Relaxed structures: Immm Li2PdO2(011) on 4H SiC(10-10)

2 cells of Li2PdO2(011) on 1 of SiC(10-10), with [100] along [1-210]; the film is strained by +2.9% and +1.7% in the plane and −2.0% along its normal. The learned potential PET-MAD placed the film on the substrate, for up to three pairs of terminations. DFT then relaxed up to 6 Å on each side of the interface, with the rest of the substrate held and the rest of the film rigid, and the same atoms of each slab alone.

The strained slab of Immm Li2PdO2(011) alone (28 Li, 28 O and 14 Pd atoms), relaxed in r2SCAN+rVV10:
70
Lattice="3.074 0 0 0 10.0628 0 0 0 35.84" pbc="T T F"
Li 1.546 1.218 6.897
Li 0.009 6.249 6.894
O 1.546 5.174 7.349
O 0.009 0.143 7.351
Pd 0.009 3.871 7.776
Pd 1.546 8.902 7.777
O 1.546 2.578 8.223
O 0.009 7.609 8.222
Li 0.011 1.353 8.842
Li 1.548 6.386 8.84
Li 1.549 2.984 10.118
Li 0.011 8.014 10.118
O 0.01 1.722 10.7
O 1.547 6.753 10.699
Pd 1.547 0.441 11.174
Pd 0.01 5.472 11.173
O 1.548 4.19 11.629
O 0.011 9.222 11.629
Li 0.009 2.91 12.168
Li 1.546 7.941 12.168
Li 1.547 4.441 13.517
Li 0.01 9.473 13.517
O 0.012 3.162 14.058
O 1.549 8.194 14.058
Pd 1.548 1.877 14.536
Pd 0.012 6.908 14.536
O 0.011 0.592 15.015
O 1.548 5.623 15.015
Li 0.009 4.343 15.553
Li 1.546 9.374 15.553
Li 0.01 0.843 16.903
Li 1.547 5.874 16.903
O 0.012 4.595 17.444
O 1.549 9.627 17.444
Pd 1.548 3.31 17.922
Pd 0.012 8.341 17.922
O 0.011 2.025 18.401
O 1.548 7.056 18.401
Li 1.546 0.744 18.939
Li 0.009 5.775 18.939
Li 0.01 2.276 20.289
Li 1.547 7.307 20.289
O 1.549 0.997 20.83
O 0.012 6.028 20.83
Pd 1.548 4.742 21.307
Pd 0.012 9.774 21.307
O 0.011 3.457 21.786
O 1.548 8.489 21.786
Li 1.546 2.177 22.325
Li 0.009 7.208 22.325
Li 0.01 3.709 23.674
Li 1.547 8.74 23.674
O 1.549 2.43 24.215
O 0.012 7.461 24.215
Pd 0.012 1.143 24.657
Pd 1.549 6.174 24.657
O 0.011 4.894 25.128
O 1.548 9.925 25.128
Li 1.548 3.642 25.71
Li 0.011 8.673 25.71
Li 1.545 0.246 26.976
Li 0.008 5.277 26.976
O 1.546 4.05 27.605
O 0.01 9.081 27.605
Pd 0.01 2.757 28.046
Pd 1.546 7.788 28.046
O 1.546 1.449 28.472
O 0.009 6.481 28.472
Li 0.01 0.379 28.931
Li 1.547 5.41 28.931
